Relaxed point defects in MgCdCu3In3Si4S16 (P-4)

Each is one defect in a periodic cell, named by the atoms that it adds and removes. Nearby atoms may have rearranged, and its site needn't be the most stable one. Unless it was free, the lattice is the bulk crystal's, which may come from another functional.

Cu in place of one Si atom (Cd4Cu13In12Mg4S64Si15, charge -3), loosely relaxed in r2SCAN:
112
Lattice="11.3265 0 0 0 11.3265 0 0 0 19.4887" pbc="T T T"
Mg 5.652 0 0.002
Mg 5.675 5.661 -0.001
S 1.251 1.503 1.448
S 6.913 1.505 1.448
S 4.415 4.158 1.448
S 10.078 4.159 1.448
S 1.246 7.167 1.448
S 10.081 9.822 1.448
S 6.92 7.158 1.468
S 4.406 9.831 1.47
Si 0.001 2.831 2.537
Si 5.664 2.831 2.539
Si 0 8.495 2.54
Si 5.664 8.494 2.54
S 4.298 1.622 3.636
S 9.962 1.614 3.63
S 1.366 4.049 3.629
S 7.031 4.041 3.635
S 4.289 7.271 3.614
S 9.961 7.282 3.636
S 1.366 9.706 3.636
S 7.039 9.717 3.613
Cu 2.826 2.836 4.936
Cu 8.502 2.827 4.935
Cu 2.831 8.476 4.925
Cu 8.497 8.513 4.925
In 0 -0.001 4.978
In 5.681 0.007 4.967
In 0.001 5.664 4.977
In 5.648 5.656 4.966
S 1.634 1.36 6.236
S 9.694 4.303 6.236
S 1.63 7.027 6.247
S 7.268 7.053 6.206
S 4.06 9.936 6.205
S 9.698 9.962 6.247
S 7.3 1.369 6.251
S 4.029 4.294 6.251
Si 8.463 5.679 7.334
Si 2.865 11.311 7.333
Si 8.513 0.015 7.391
Si 2.816 5.648 7.391
S 4.237 1.23 8.341
S 7.094 4.433 8.345
S 9.854 6.931 8.335
S 1.475 10.058 8.334
S 4.197 6.89 8.437
S 7.132 10.1 8.436
S 9.87 1.207 8.468
S 1.458 4.456 8.467
Cu 0.09 0.004 9.72
Cu 5.647 0.025 9.705
Cu 5.68 5.637 9.707
Cu 11.234 5.658 9.716
In 2.734 2.71 9.844
In 8.595 2.954 9.849
In 2.805 8.513 9.776
In 8.522 8.477 9.775
S 6.874 1.486 11.001
S 4.453 4.175 11.001
S 1.182 7.127 11.019
S 6.87 7.107 11.05
S 10.144 9.863 11.02
S 1.321 1.285 11.074
S 10.03 4.357 11.074
S 4.458 9.882 11.05
Cu 0.022 2.822 12.137
Si 5.663 2.831 12.118
Si 5.664 8.494 12.139
Si 0 8.494 12.164
S 9.8 1.527 13.208
S 1.543 4.142 13.208
S 4.281 7.292 13.235
S 7.048 9.696 13.236
S 4.296 1.655 13.27
S 7.033 4.008 13.266
S 9.987 7.276 13.279
S 1.341 9.71 13.281
In 11.202 0.101 14.444
In 0.125 5.556 14.441
In 5.679 0.025 14.512
In 5.648 5.634 14.512
Cu 8.492 2.732 14.559
Cu 2.828 2.918 14.564
Cu 2.809 8.485 14.565
Cu 8.519 8.498 14.564
S 1.624 1.374 15.822
S 9.7 4.287 15.818
S 7.269 7.027 15.849
S 4.058 9.96 15.849
S 1.61 7.068 15.931
S 9.715 9.919 15.931
S 7.228 1.354 15.953
S 4.102 4.307 15.957
Si 2.818 0.014 16.897
Si 8.51 5.647 16.896
Si 2.851 5.704 16.954
Si 8.476 11.284 16.955
S 4.152 1.233 18.049
S 7.177 4.428 18.048
S 9.82 6.897 18.037
S 1.508 10.09 18.037
S 9.808 1.222 18.058
S 1.52 4.439 18.058
S 4.183 6.937 18.084
S 7.144 10.051 18.085
Cd 2.832 2.831 19.457
Cd 8.497 2.831 19.457
Mg 11.323 5.665 19.474
Cd 2.825 8.515 19.475
Cd 8.503 8.473 19.474
Mg 0.005 11.323 19.475

Cu in place of one Si atom (Cd4Cu13In12Mg4S64Si15, charge -2, atomic moments summing to 0.8 μB), relaxed in r2SCAN:
112
Lattice="11.3265 0 0 0 11.3265 0 0 0 19.4887" pbc="T T T"
S 6.909 1.501 1.443
S 4.42 4.161 1.443
S 1.248 7.168 1.446
S 10.08 9.821 1.446
S 1.253 1.501 1.451
S 10.076 4.161 1.451
S 6.916 7.16 1.456
S 4.411 9.829 1.456
Si 0.002 2.831 2.538
Si 5.665 2.831 2.538
Si 0.001 8.494 2.541
Si 5.664 8.494 2.538
S 4.299 1.622 3.64
S 9.959 1.615 3.632
S 1.37 4.048 3.632
S 7.031 4.041 3.64
S 4.291 7.276 3.627
S 9.959 7.287 3.644
S 1.369 9.7 3.645
S 7.037 9.712 3.626
Cu 2.83 2.837 4.942
Cu 8.5 2.825 4.942
Cu 2.831 8.474 4.946
Cu 8.497 8.514 4.946
In 0.002 0 4.967
In 5.679 0.005 4.966
In 0.001 5.662 4.967
In 5.65 5.657 4.966
S 1.622 1.37 6.246
S 9.707 4.292 6.247
S 7.275 7.039 6.234
S 4.054 9.948 6.233
S 7.291 1.376 6.267
S 4.039 4.286 6.267
S 1.624 7.016 6.269
S 9.704 9.973 6.268
Si 2.851 0 7.345
Si 8.478 5.661 7.346
Si 8.51 0.025 7.397
Si 2.82 5.637 7.396
S 4.21 1.241 8.388
S 7.12 4.421 8.391
S 4.199 6.881 8.444
S 9.862 6.9 8.38
S 1.468 10.088 8.38
S 7.13 10.108 8.444
S 9.869 1.226 8.488
S 1.46 4.436 8.488
Cu 5.643 0.021 9.715
Cu 5.685 5.64 9.715
Cu 0.095 0.041 9.756
Cu 11.232 5.621 9.756
In 2.815 8.507 9.767
In 8.514 8.481 9.767
In 2.753 2.733 9.869
In 8.577 2.928 9.872
S 6.867 1.475 11.021
S 4.461 4.186 11.021
S 1.191 7.126 11.019
S 10.138 9.863 11.019
S 1.349 1.28 11.149
S 6.877 7.111 11.055
S 4.451 9.879 11.055
S 9.986 4.377 11.151
Cu 0.006 2.829 12.137
Si 5.664 2.83 12.131
Si 0.001 8.494 12.146
Si 5.664 8.494 12.137
S 9.784 1.49 13.135
S 1.549 4.173 13.134
S 4.284 7.285 13.229
S 7.043 9.703 13.229
S 4.299 1.645 13.268
S 7.029 4.017 13.267
S 9.978 7.288 13.262
S 1.349 9.699 13.263
In 11.226 0.08 14.42
In 0.102 5.58 14.418
In 5.676 0.015 14.521
Cu 8.531 2.734 14.522
Cu 2.795 2.925 14.523
In 5.652 5.646 14.521
Cu 2.812 8.477 14.556
Cu 8.515 8.508 14.555
S 1.607 1.374 15.798
S 9.721 4.287 15.798
S 7.28 7.029 15.841
S 4.047 9.958 15.84
S 7.259 1.364 15.906
S 4.07 4.297 15.907
S 1.598 7.042 15.891
S 9.728 9.944 15.891
Si 2.809 0.014 16.889
Si 8.52 5.647 16.889
Si 2.834 5.685 16.942
Si 8.494 11.302 16.942
S 4.144 1.242 18.022
S 9.821 1.236 18.046
S 1.508 4.425 18.046
S 7.185 4.419 18.022
S 9.829 6.9 18.02
S 1.5 10.087 18.021
S 4.17 6.923 18.056
S 7.159 10.064 18.057
Mg 5.65 0.003 19.471
Cd 2.833 2.831 19.465
Cd 8.496 2.83 19.465
Mg 5.679 5.658 19.47
Mg 11.323 5.665 19.475
Cd 2.826 8.512 19.466
Cd 8.503 8.475 19.467
Mg 0.005 11.323 19.476

Cu in place of one In atom (Cd4Cu13In11Mg4S64Si16, charge -2), relaxed in r2SCAN:
112
Lattice="11.3265 0 0 0 11.3265 0 0 0 19.4887" pbc="T T T"
Mg 5.662 5.668 0.008
Cd 2.832 8.493 0.002
Mg 0.001 11.318 0.008
S 6.911 1.5 1.447
S 10.078 4.159 1.447
S 1.242 7.158 1.447
S 4.421 9.829 1.446
S 1.248 1.502 1.453
S 4.415 4.157 1.453
S 6.91 7.174 1.46
S 10.079 9.813 1.461
Si -0.001 2.833 2.556
Si 5.664 2.827 2.556
Si -0.001 8.481 2.564
Si 5.663 8.506 2.563
S 4.295 1.613 3.641
S 9.96 1.607 3.636
S 1.369 4.046 3.641
S 7.03 4.051 3.636
S 4.292 7.292 3.646
S 1.371 9.694 3.648
S 9.966 7.264 3.658
S 7.024 9.722 3.658
Cu 8.494 2.827 4.938
Cu 8.495 8.494 4.946
In 0.026 0.004 4.995
In 5.638 0.002 5.022
Cu 2.832 2.83 4.956
In 0.025 5.657 5.021
In 5.637 5.656 4.992
Cu 2.832 8.493 4.977
S 1.606 1.388 6.267
S 7.284 1.385 6.269
S 4.06 4.27 6.266
S 9.704 4.275 6.267
S 1.645 7.013 6.285
S 7.288 7.028 6.26
S 4.016 9.974 6.285
S 9.704 9.957 6.262
Si 8.498 0.01 7.368
Si 2.856 0.072 7.433
Si 2.807 5.587 7.43
Si 8.492 5.65 7.368
S 4.216 6.867 8.43
S 9.88 6.856 8.442
S 1.446 10.119 8.433
S 7.113 10.129 8.443
S 9.871 1.209 8.459
S 4.108 1.324 8.505
S 1.561 4.333 8.505
S 7.119 4.45 8.459
Cu 5.595 0.069 9.686
Cu 2.836 2.828 9.737
Cu 0.069 5.586 9.683
In 2.833 8.495 9.707
In 8.495 8.491 9.731
Cu 0.058 0.065 9.797
In 8.495 2.829 9.782
Cu 5.6 5.591 9.789
S 1.324 1.55 10.975
S 4.34 4.11 10.977
S 1.214 7.11 11.027
S 6.87 7.114 11.043
S 4.45 9.877 11.03
S 10.121 9.87 11.043
S 6.872 1.442 11.06
S 10.118 4.218 11.061
Si 0.073 2.8 12.046
Si 5.591 2.859 12.048
Si 0.01 8.485 12.108
Si 5.658 8.501 12.108
S 4.278 1.609 13.221
S 9.979 1.643 13.204
S 1.387 4.049 13.219
S 7.013 4.016 13.204
S 4.286 7.289 13.216
S 9.962 7.284 13.226
S 1.382 9.697 13.216
S 7.031 9.701 13.227
In 0.006 0.018 14.466
In 5.659 0.025 14.491
Cu 2.832 2.829 14.523
Cu 8.497 2.83 14.501
In 0.007 5.634 14.491
In 5.66 5.64 14.466
Cu 2.833 8.492 14.54
Cu 8.497 8.493 14.535
S 1.613 1.368 15.845
S 7.292 1.373 15.84
S 4.05 4.291 15.846
S 9.7 4.286 15.841
S 1.61 7.029 15.849
S 7.267 7.025 15.831
S 4.054 9.958 15.848
S 9.725 9.962 15.832
Si 8.506 -0.001 16.919
Si 2.835 5.663 16.926
Si 8.486 5.661 16.918
Si 2.828 11.323 16.925
S 4.158 1.245 18.031
S 9.829 1.239 18.039
S 1.505 4.415 18.032
S 7.163 4.422 18.039
S 4.16 6.909 18.038
S 9.815 6.907 18.025
S 1.504 10.077 18.038
S 7.176 10.079 18.025
Mg 5.669 -0.001 19.477
Cd 2.832 2.83 19.486
Cd 8.495 2.83 19.481
Mg 11.321 5.66 19.478
Cd 8.495 8.493 19.485

Cu in place of one In atom (Cd4Cu13In11Mg4S64Si16, charge -1, atomic moments summing to 0.8 μB), relaxed in r2SCAN:
112
Lattice="11.3265 0 0 0 11.3265 0 0 0 19.4887" pbc="T T T"
Cd 8.495 2.83 -0.002
Mg 5.665 5.664 0
Mg 11.325 11.322 -0.001
S 1.249 1.496 1.454
S 6.909 1.501 1.455
S 4.414 4.163 1.454
S 10.081 4.158 1.457
S 1.251 7.161 1.455
S 6.907 7.169 1.462
S 4.413 9.824 1.456
S 10.084 9.817 1.462
Si 0.004 2.828 2.554
Si 5.66 2.83 2.553
Si 0.005 8.487 2.562
Si 5.659 8.499 2.562
S 4.285 1.621 3.645
S 9.961 1.611 3.645
S 1.38 4.037 3.645
S 7.03 4.045 3.646
S 4.291 7.295 3.67
S 9.966 7.269 3.654
S 1.373 9.689 3.671
S 7.026 9.716 3.655
Cu 8.496 2.828 4.949
Cu 8.496 8.492 4.944
In 0.021 0.007 4.985
In 5.64 0.002 4.983
Cu 2.832 2.828 4.98
In 0.024 5.656 4.983
In 5.644 5.652 4.984
Cu 2.833 8.492 5.01
S 1.599 1.391 6.292
S 7.265 1.381 6.268
S 4.064 4.268 6.29
S 9.726 4.277 6.267
S 1.638 6.99 6.306
S 7.29 7.025 6.258
S 4.027 9.994 6.306
S 9.7 9.959 6.258
Si 8.485 0.005 7.353
Si 2.829 0.055 7.439
Si 2.837 5.604 7.44
Si 8.506 5.654 7.352
S 9.86 1.206 8.443
S 7.131 4.453 8.442
S 4.231 6.891 8.431
S 9.879 6.88 8.43
S 1.434 10.095 8.431
S 7.113 10.106 8.432
S 4.092 1.276 8.589
S 1.578 4.383 8.595
Cu 5.627 0.032 9.693
Cu 2.833 2.826 9.74
Cu 0.038 5.628 9.691
In 2.832 8.493 9.726
In 8.496 8.492 9.741
Cu 0.029 0.036 9.782
In 8.495 2.83 9.761
Cu 5.635 5.623 9.779
S 1.273 1.57 10.896
S 4.389 4.09 10.893
S 1.209 7.124 11.041
S 4.456 9.862 11.041
S 6.897 1.427 11.057
S 10.093 4.233 11.056
S 6.887 7.106 11.055
S 10.104 9.879 11.056
Si 0.053 2.832 12.042
Si 5.61 2.829 12.04
Si 0.006 8.502 12.123
Si 5.659 8.483 12.123
S 4.274 1.603 13.195
S 9.996 1.638 13.185
S 6.994 4.022 13.185
S 1.39 4.057 13.196
S 4.284 7.267 13.217
S 9.966 7.289 13.229
S 1.38 9.719 13.217
S 7.025 9.696 13.229
In 0.004 0.02 14.501
In 5.654 0.019 14.5
Cu 2.832 2.83 14.5
Cu 8.495 2.829 14.475
In 0.01 5.64 14.501
In 5.66 5.64 14.501
Cu 2.832 8.493 14.53
Cu 8.496 8.493 14.534
S 1.622 1.378 15.841
S 7.295 1.372 15.818
S 4.042 4.282 15.841
S 9.695 4.287 15.818
S 1.614 7.03 15.84
S 7.27 7.026 15.833
S 4.05 9.957 15.84
S 9.72 9.961 15.833
Si 2.833 0.001 16.928
Si 8.5 0.002 16.921
Si 2.831 5.659 16.928
Si 8.49 5.658 16.92
S 4.163 1.247 18.029
S 9.825 1.247 18.029
S 1.5 4.413 18.03
S 7.165 4.413 18.03
S 4.159 6.906 18.029
S 9.818 6.905 18.024
S 1.505 10.079 18.028
S 7.172 10.081 18.024
Cd 2.832 2.83 19.485
Mg 11.324 5.662 19.486
Cd 2.832 8.493 19.484
Cd 8.495 8.493 19.486
Mg 5.665 11.323 19.485

Mg in place of one S atom (Cd4Cu12In12Mg5S63Si16, charge +2), relaxed in r2SCAN:
112
Lattice="11.3265 0 0 0 11.3265 0 0 0 19.4887" pbc="T T T"
Cd 2.852 2.854 0.007
Mg 0 11.325 0.008
S 1.282 1.481 1.472
S 6.923 1.471 1.459
S 4.449 4.176 1.477
S 10.101 4.165 1.458
S 1.275 7.167 1.47
S 6.913 7.177 1.474
S 4.401 9.839 1.481
S 10.092 9.823 1.506
Si 0.03 2.83 2.515
Si 5.691 2.818 2.533
Si 5.648 8.499 2.55
Si 0.013 8.472 2.557
S 4.287 1.631 3.644
S 9.97 1.646 3.65
S 1.416 4.022 3.639
S 7.098 4.01 3.634
S 9.964 7.246 3.664
S 4.283 7.273 3.676
S 7.027 9.694 3.672
S 1.382 9.612 3.761
In 5.641 0 4.923
In 5.701 5.639 4.869
In 0.082 5.669 4.897
Cu 8.519 8.499 4.939
In 11.294 11.298 4.885
Cu 2.837 2.84 4.991
Cu 8.538 2.821 4.991
Cu 2.785 8.334 5.085
S 7.348 6.962 6.211
S 3.947 10.019 6.225
S 7.269 1.38 6.265
S 4.188 4.196 6.255
S 9.713 9.954 6.274
S 1.496 1.474 6.366
S 9.838 4.242 6.387
S 1.644 6.796 6.477
Si 8.412 11.268 7.307
Si 2.826 0.045 7.411
Si 8.516 5.68 7.418
Si 2.978 5.429 7.487
Mg 11.289 2.834 8.025
S 4.201 1.274 8.423
S 9.837 7.033 8.404
S 1.447 10.095 8.413
S 7.035 10.085 8.408
S 7.117 4.481 8.471
S 4.257 6.834 8.47
S 9.693 1.081 8.644
In 2.902 3.275 9.374
Cu 5.617 0.026 9.743
In 2.86 8.489 9.728
Cu 0.133 0.014 9.8
Cu 5.725 5.727 9.823
In 8.455 8.609 9.823
In 8.298 2.849 9.886
Cu 10.95 6.108 10.059
S 10.507 3.973 10.389
S 1.477 1.573 10.807
S 6.801 1.414 11.137
S 4.463 4.266 11.063
S 1.267 7.149 11.12
S 6.929 7.164 11.126
S 4.438 9.875 11.05
S 10.156 9.92 11.092
Si 0.208 2.823 11.981
Si 5.586 2.842 12.181
Si 0.033 8.543 12.193
Si 5.659 8.527 12.182
S 10.055 1.719 13.044
S 1.42 4.128 13.128
S 7.028 4.05 13.197
S 4.291 7.295 13.241
S 9.978 7.287 13.217
S 1.401 9.777 13.247
S 4.238 1.627 13.268
S 7.026 9.752 13.252
In 11.324 0.081 14.53
Cu 2.785 2.886 14.535
Cu 8.565 2.86 14.459
Cu 8.513 8.518 14.528
In 5.663 0.046 14.589
In 0.027 5.67 14.558
In 5.68 5.687 14.559
Cu 2.848 8.53 14.552
S 7.347 1.417 15.802
S 4.048 4.307 15.837
S 9.735 4.293 15.836
S 1.63 7.059 15.848
S 7.312 7.051 15.841
S 9.729 9.998 15.807
S 1.594 1.432 15.869
S 4.045 9.988 15.868
Si 2.818 0.036 16.947
Si 8.519 0.032 16.93
Si 2.85 5.686 16.944
Si 8.517 5.672 16.939
S 4.167 1.277 18.025
S 9.845 1.266 18.041
S 1.523 4.433 18.036
S 7.181 4.42 18.019
S 4.184 6.936 18.026
S 9.838 6.932 18.031
S 1.493 10.096 18.025
S 7.182 10.098 18.004
Cd 8.493 2.835 19.486
Mg 0.015 5.679 19.479
Mg 5.682 5.674 19.476
Cd 2.838 8.516 19.467
Cd 8.496 8.516 19.484
Mg 5.656 11.318 19.469

Mg in place of one S atom (Cd4Cu12In12Mg5S63Si16, charge -2), loosely relaxed in r2SCAN:
112
Lattice="11.3265 0 0 0 11.3265 0 0 0 19.4887" pbc="T T T"
Cd 8.476 2.779 0.116
Mg 0.061 5.534 0.102
Cd 8.509 8.506 0.132
S 6.774 7.01 1.244
S 10.306 10.003 1.228
S 4.174 3.969 1.255
S 4.331 9.8 1.281
S 6.769 1.482 1.45
S 1.289 7.225 1.437
S 10.265 3.878 1.467
Mg 2.096 0.788 2.404
Si 5.66 8.453 2.354
Si 0.064 8.648 2.426
Si 5.421 2.788 2.477
Si 0.068 2.552 2.816
S 7.135 9.672 3.124
S 4.099 1.57 3.635
S 4.261 7.354 3.562
S 10.008 7.508 3.568
S 1.37 9.914 3.641
S 6.813 3.94 3.662
S 1.311 4.077 3.755
S 9.74 1.692 3.924
Cu 8.341 8.633 4.737
In 5.606 5.732 4.893
In 11.293 5.785 4.875
Cu 2.831 8.59 4.912
Cu 2.793 2.882 5.019
In 6.102 0.069 5.088
In 11.169 0.099 5.133
Cu 8.269 2.881 5.189
S 7.21 7.213 6.127
S 9.61 4.51 6.203
S 1.606 7.111 6.219
S 9.474 10.035 6.23
S 1.609 1.359 6.329
S 4.047 4.35 6.285
S 4.03 9.944 6.276
S 7.388 1.837 7.041
Si 2.796 5.722 7.323
Si 8.454 5.917 7.296
Si 2.833 11.247 7.353
Si 8.54 0.129 7.541
S 1.426 4.508 8.42
S 4.165 6.938 8.426
S 9.893 7.076 8.381
S 4.16 1.18 8.472
S 7.12 4.813 8.486
S 1.434 10.063 8.478
S 7.129 10.174 8.539
S 10.107 1.082 8.599
In 8.42 2.818 9.346
In 2.812 2.854 9.697
Cu 11.228 5.712 9.697
Cu 5.627 0.031 9.819
Cu 5.559 5.798 9.81
In 2.818 8.503 9.787
In 8.494 8.557 9.799
Cu 0.135 11.215 9.931
S 10.051 4.143 10.91
S 6.92 1.54 10.99
S 4.43 4.231 11.043
S 1.291 1.469 11.124
S 1.19 7.087 11.059
S 6.892 7.149 11.101
S 4.427 9.872 11.126
S 10.11 9.863 11.182
Si 11.28 2.846 12.056
Si 5.708 2.875 12.089
Si 11.321 8.44 12.182
Si 5.672 8.504 12.182
S 4.352 1.643 13.193
S 9.943 1.626 13.196
S 1.319 4.062 13.178
S 7.061 4.081 13.227
S 4.32 7.235 13.241
S 7.07 9.703 13.25
S 9.936 7.225 13.254
S 1.377 9.642 13.265
Cu 2.814 2.838 14.439
In 5.718 0.038 14.516
In 11.322 0 14.486
Cu 8.514 2.847 14.526
Cu 2.825 8.395 14.538
In 5.692 5.648 14.59
In 11.302 5.615 14.561
Cu 8.502 8.463 14.576
S 1.67 1.333 15.746
S 4.12 9.885 15.715
S 7.344 1.361 15.843
S 4.028 4.242 15.795
S 9.745 9.939 15.84
S 9.721 4.256 15.894
S 1.596 6.969 15.858
S 7.318 7.006 15.92
Si 2.928 11.27 16.792
Si 2.807 5.572 16.934
Si 8.514 5.612 17.023
Si 8.547 11.31 16.951
S 4.255 1.234 17.799
S 1.537 10.007 17.789
S 4.18 6.847 17.927
S 9.836 1.275 18.028
S 7.176 4.297 18.02
S 7.23 10.049 18.039
S 1.552 4.329 18.084
S 9.826 6.817 18.179
Mg 0.345 0.216 19.252
Cd 2.808 8.441 19.299
Mg 5.521 5.449 19.386
Mg 5.639 11.323 19.376
Cd 2.463 2.234 19.472

Mg in place of one S atom (Cd4Cu12In12Mg5S63Si16, charge +1, atomic moments summing to 0.6 μB), relaxed in r2SCAN:
112
Lattice="11.3265 0 0 0 11.3265 0 0 0 19.4887" pbc="T T T"
Mg 5.669 0.021 0.002
Cd 2.876 2.856 0.024
Mg 5.684 5.687 0.014
S 10.096 4.179 1.447
S 1.266 7.182 1.438
S 10.077 9.851 1.442
S 1.273 1.502 1.456
S 6.937 1.501 1.478
S 4.456 4.184 1.495
S 6.943 7.19 1.464
S 4.43 9.844 1.476
Si 0.024 2.847 2.514
Si 0.002 8.509 2.502
Si 5.705 2.843 2.569
Si 5.685 8.509 2.553
S 9.968 1.657 3.638
S 1.406 4.037 3.63
S 9.946 7.292 3.601
S 1.386 9.698 3.626
S 4.313 1.644 3.668
S 7.08 4.049 3.687
S 4.317 7.289 3.655
S 7.05 9.723 3.669
In 0.078 5.737 4.85
Cu 2.822 8.473 4.939
Cu 8.531 8.52 4.937
In 0.001 11.324 4.872
In 5.676 0.022 4.962
Cu 2.851 2.861 4.986
Cu 8.568 2.862 4.997
In 5.646 5.644 4.971
S 7.374 6.974 6.217
S 3.987 10.003 6.21
S 1.546 1.437 6.312
S 7.337 1.387 6.275
S 4.06 4.278 6.304
S 1.616 7.03 6.264
S 9.769 9.951 6.258
S 9.886 4.275 6.374
Si 8.512 11.289 7.316
Si 2.86 0.029 7.401
Si 2.725 5.557 7.43
Si 8.544 5.679 7.41
Mg 0.181 3.002 8.035
S 4.239 1.224 8.427
S 4.159 6.853 8.429
S 9.878 6.993 8.431
S 1.458 10.123 8.432
S 7.127 10.115 8.421
S 7.14 4.493 8.471
S 9.823 1.146 8.586
In 2.707 3.033 9.491
In 2.849 8.495 9.733
Cu 5.633 11.303 9.742
Cu 0.123 0.027 9.848
In 8.341 2.821 9.837
Cu 5.622 5.714 9.761
In 8.469 8.557 9.819
Cu 11.001 6.021 10.063
S 10.521 3.907 10.482
S 4.422 4.191 10.992
S 6.829 1.408 11.113
S 1.268 7.132 11.138
S 6.872 7.138 11.069
S 4.425 9.879 11.07
S 10.141 9.879 11.098
S 1.454 1.325 11.165
Si 0.178 2.718 12.076
Si 5.593 2.843 12.132
Si 0.013 8.505 12.202
Si 5.648 8.51 12.161
S 9.976 1.692 13.145
S 1.384 4.083 13.178
S 7.021 4.062 13.168
S 4.283 7.284 13.238
S 9.95 7.252 13.226
S 7.025 9.722 13.241
S 4.271 1.634 13.269
S 1.37 9.716 13.291
In 11.312 0.057 14.53
Cu 2.799 2.872 14.543
Cu 8.498 2.873 14.48
In 5.669 5.669 14.538
Cu 8.499 8.495 14.533
In 5.666 0.027 14.565
In 0.01 5.649 14.566
Cu 2.851 8.499 14.57
S 7.306 1.414 15.822
S 4.056 4.294 15.848
S 9.706 4.284 15.848
S 7.286 7.041 15.844
S 9.703 9.989 15.82
S 1.603 1.407 15.862
S 1.624 7.034 15.863
S 4.051 9.974 15.866
Si 2.826 0.023 16.943
Si 8.498 0.032 16.929
Si 8.497 5.668 16.941
Si 2.852 5.668 16.952
S 4.166 1.269 18.03
S 9.833 1.273 18.023
S 1.529 4.415 18.045
S 7.167 4.425 18.037
S 4.185 6.924 18.032
S 9.833 6.927 18.014
S 1.503 10.087 18.025
S 7.16 10.109 18.01
Mg 0.01 0.021 19.468
Cd 8.497 2.842 19.486
Mg 0.013 5.68 19.464
Cd 2.863 8.523 19.473
Cd 8.494 8.521 19.451

Mg in place of one Cu atom (Cd4Cu11In12Mg5S64Si16, charge +1), loosely relaxed in r2SCAN:
112
Lattice="11.3265 0 0 0 11.3265 0 0 0 19.4887" pbc="T T T"
Cd 8.495 2.829 0.003
Mg 0.001 5.663 0
Cd 2.832 8.497 0.002
S 4.4 4.175 1.449
S 6.927 7.151 1.448
S 1.252 1.496 1.452
S 6.908 1.498 1.457
S 10.074 4.168 1.458
S 1.254 7.159 1.458
S 4.419 9.827 1.457
S 10.075 9.83 1.452
Si 0.002 2.831 2.528
Si 5.652 2.84 2.522
Si 0 8.495 2.528
Si 5.675 8.486 2.522
S 4.27 1.628 3.613
S 9.948 1.623 3.628
S 1.377 4.034 3.632
S 7.034 4.046 3.618
S 4.293 7.28 3.618
S 9.95 7.292 3.632
S 1.38 9.703 3.627
S 7.057 9.699 3.612
In 0.001 -0.001 4.899
In 5.663 0 4.859
Cu 2.826 2.828 4.945
Cu 8.488 2.84 4.925
In 0 5.664 4.906
In 5.664 5.664 4.914
Cu 2.84 8.487 4.925
Cu 8.503 8.502 4.946
S 7.244 1.379 6.218
S 4.053 4.288 6.248
S 9.716 4.291 6.237
S 1.611 7.037 6.236
S 7.273 7.04 6.247
S 4.083 9.946 6.219
S 1.61 1.355 6.271
S 9.717 9.973 6.272
Si 8.448 0.009 7.298
Si 2.829 5.668 7.312
Si 8.497 5.661 7.311
Si 2.879 11.319 7.295
S 4.223 1.201 8.424
S 9.783 1.303 8.389
S 1.456 4.453 8.412
S 7.114 4.46 8.417
S 4.215 6.869 8.415
S 9.873 6.875 8.411
S 1.547 10.026 8.39
S 7.104 10.127 8.425
Mg 0.002 0.002 9.743
In 2.904 2.892 9.678
Cu 0.002 5.666 9.725
Cu 5.665 5.666 9.74
In 8.425 8.437 9.677
Cu 5.664 0.002 9.758
In 8.438 2.902 9.807
In 2.893 8.427 9.807
S 1.306 1.543 11.097
S 6.878 1.454 11.076
S 4.46 4.22 11.069
S 10.122 4.227 11.065
S 1.207 7.104 11.066
S 6.872 7.11 11.069
S 10.024 9.785 11.097
S 4.451 9.875 11.076
Si 5.662 2.832 12.168
Si 0.01 2.88 12.182
Si 5.668 8.497 12.168
Si 11.32 8.45 12.185
S 9.977 1.612 13.215
S 7.039 4.051 13.241
S 4.291 7.277 13.241
S 1.355 9.718 13.216
S 4.294 1.615 13.25
S 1.377 4.081 13.269
S 9.951 7.247 13.268
S 7.035 9.713 13.251
Cu 8.504 2.825 14.535
Cu 2.825 8.503 14.535
In 0.001 0.001 14.588
In 5.664 0.002 14.579
Cu 2.841 2.84 14.555
In 0.001 5.664 14.628
In 5.665 5.664 14.573
Cu 8.49 8.488 14.556
S 1.622 1.383 15.859
S 7.292 1.379 15.854
S 4.05 4.292 15.869
S 9.703 4.267 15.875
S 7.28 7.036 15.869
S 1.626 7.06 15.876
S 4.038 9.95 15.854
S 9.707 9.945 15.861
Si 2.834 0.001 16.953
Si 8.496 0.001 16.953
Si 2.84 5.675 16.959
Si 8.489 5.653 16.959
S 4.169 1.253 18.028
S 9.829 1.251 18.032
S 1.501 4.42 18.028
S 7.156 4.401 18.034
S 4.174 6.926 18.035
S 9.828 6.907 18.029
S 1.5 10.077 18.031
S 7.16 10.074 18.027
Mg 0.001 0 19.486
Mg 5.664 -0.001 19.486
Cd 2.83 2.831 19.48
Mg 5.664 5.662 19.486
Cd 8.497 8.495 19.48
